Relaxed structures from a DFT study of these cases:
- CaSnO3 (Pnma)
- perovskite CaSnO3; stress-free
- ilmenite-type CaSnO3; stress-free
- 4H hexagonal CaSnO3; stress-free
- defect-pyrochlore CaSnO3; stress-free

They can include metastable forms, forms that only their symmetry keeps from distorting, and reference structures, such as a clean host or a free molecule. Many lattices were held, and may come from another functional. Learned potentials proposed many of the starting structures, and made any amorphous part.

A crystal, started in the perovskite structure (CaSnO3), relaxed in PBEsol with the lattice free:
{"group": "Pnma", "cell": {"a": 5.686, "b": 7.888, "c": 5.504}, "sites": [["Ca", "4c", 0.0552, 0.75, 0.5152], ["O", "4c", 0.0424, 0.25, 0.8917], ["O", "8d", 0.2001, 0.0568, 0.3037], ["Sn", "4a", 0, 0, 0]]}

A crystal, started in the perovskite structure (CaSnO3), relaxed in r2SCAN+rVV10 with the lattice free:
{"group": "Pnma", "cell": {"a": 5.673, "b": 7.873, "c": 5.496}, "sites": [["Ca", "4c", 0.0541, 0.75, 0.5143], ["O", "4c", 0.0391, 0.25, 0.8952], ["O", "8d", 0.2005, 0.0547, 0.3032], ["Sn", "4a", 0, 0, 0]]}

A crystal, started in the perovskite structure (CaSnO3), relaxed in LDA with the lattice free:
{"group": "Pnma", "cell": {"a": 5.637, "b": 7.805, "c": 5.443}, "sites": [["Ca", "4c", 0.0569, 0.75, 0.516], ["O", "4c", 0.0431, 0.25, 0.8899], ["O", "8d", 0.1996, 0.0576, 0.3045], ["Sn", "4a", 0, 0, 0]]}

A crystal, started in the ilmenite structure (CaSnO3), relaxed in PBEsol with the lattice free:
{"group": "R-3", "cell": {"a": 5.502, "c": 15.224}, "sites": [["Ca", "6c", 0, 0, 0.3625], ["O", "18f", 0.0206, 0.6324, 0.4232], ["Sn", "6c", 0, 0, 0.154]]}

A crystal, started in the ilmenite structure (CaSnO3), loosely relaxed in r2SCAN+rVV10 with the lattice free:
{"group": "R-3", "cell": {"a": 5.493, "c": 15.215}, "sites": [["Ca", "6c", 0, 0, 0.3625], ["O", "18f", 0.0198, 0.6314, 0.4236], ["Sn", "6c", 0, 0, 0.1541]]}

A crystal, started in the ilmenite structure (CaSnO3), loosely relaxed in LDA with the lattice free:
{"group": "R-3", "cell": {"a": 5.454, "c": 15.019}, "sites": [["Ca", "6c", 0, 0, 0.362], ["O", "18f", 0.0213, 0.6332, 0.4229], ["Sn", "6c", 0, 0, 0.1534]]}

A crystal, started in the hexagonal perovskite structure (CaSnO3), relaxed in PBEsol with the lattice free:
{"group": "P31c", "cell": {"a": 5.596, "c": 10.002}, "sites": [["Ca", "2a", 0, 0, 0.4012], ["Ca", "2b", "1/3", "2/3", 0.7121], ["O", "6c", 0.0127, 0.3802, 0.5229], ["O", "6c", 0.0764, 0.7048, 0.269], ["Sn", "2b", "1/3", "2/3", 0.1184], ["Sn", "2b", "1/3", "2/3", 0.4063]]}

A crystal, started in the hexagonal perovskite structure (CaSnO3), loosely relaxed in r2SCAN+rVV10 with the lattice free:
{"group": "P31c", "cell": {"a": 5.591, "c": 9.962}, "sites": [["Ca", "2a", 0, 0, 0.4028], ["Ca", "2b", "1/3", "2/3", 0.7145], ["O", "6c", 0.0113, 0.3826, 0.5219], ["O", "6c", 0.0789, 0.7072, 0.2686], ["Sn", "2b", "1/3", "2/3", 0.1184], ["Sn", "2b", "1/3", "2/3", 0.4065]]}

A crystal, started in the hexagonal perovskite structure (CaSnO3), loosely relaxed in LDA with the lattice free:
{"group": "P31c", "cell": {"a": 5.532, "c": 9.921}, "sites": [["Ca", "2a", 0, 0, 0.4011], ["Ca", "2b", "1/3", "2/3", 0.7112], ["O", "6c", 0.0131, 0.3788, 0.5232], ["O", "6c", 0.0755, 0.7047, 0.269], ["Sn", "2b", "1/3", "2/3", 0.1184], ["Sn", "2b", "1/3", "2/3", 0.4066]]}

A crystal, started in the pyrochlore structure (CaSnO3), relaxed in PBEsol with the lattice free:
{"group": "Fd-3m", "origin": 2, "cell": {"a": 10.377}, "sites": [["Ca", "16d", 0, 0, 0.5], ["O", "48f", 0.0927, 0.375, 0.375], ["Sn", "16c", 0, 0, 0]]}

A crystal, started in the pyrochlore structure (CaSnO3), loosely relaxed in r2SCAN+rVV10 with the lattice free:
{"group": "Fd-3m", "origin": 2, "cell": {"a": 10.365}, "sites": [["Ca", "16d", 0, 0, 0.5], ["O", "48f", 0.0912, 0.375, 0.375], ["Sn", "16c", 0, 0, 0]]}

A crystal, started in the pyrochlore structure (CaSnO3), loosely relaxed in LDA with the lattice free:
{"group": "Fd-3m", "origin": 2, "cell": {"a": 10.277}, "sites": [["Ca", "16d", 0, 0, 0.5], ["O", "48f", 0.0932, 0.375, 0.375], ["Sn", "16c", 0, 0, 0]]}
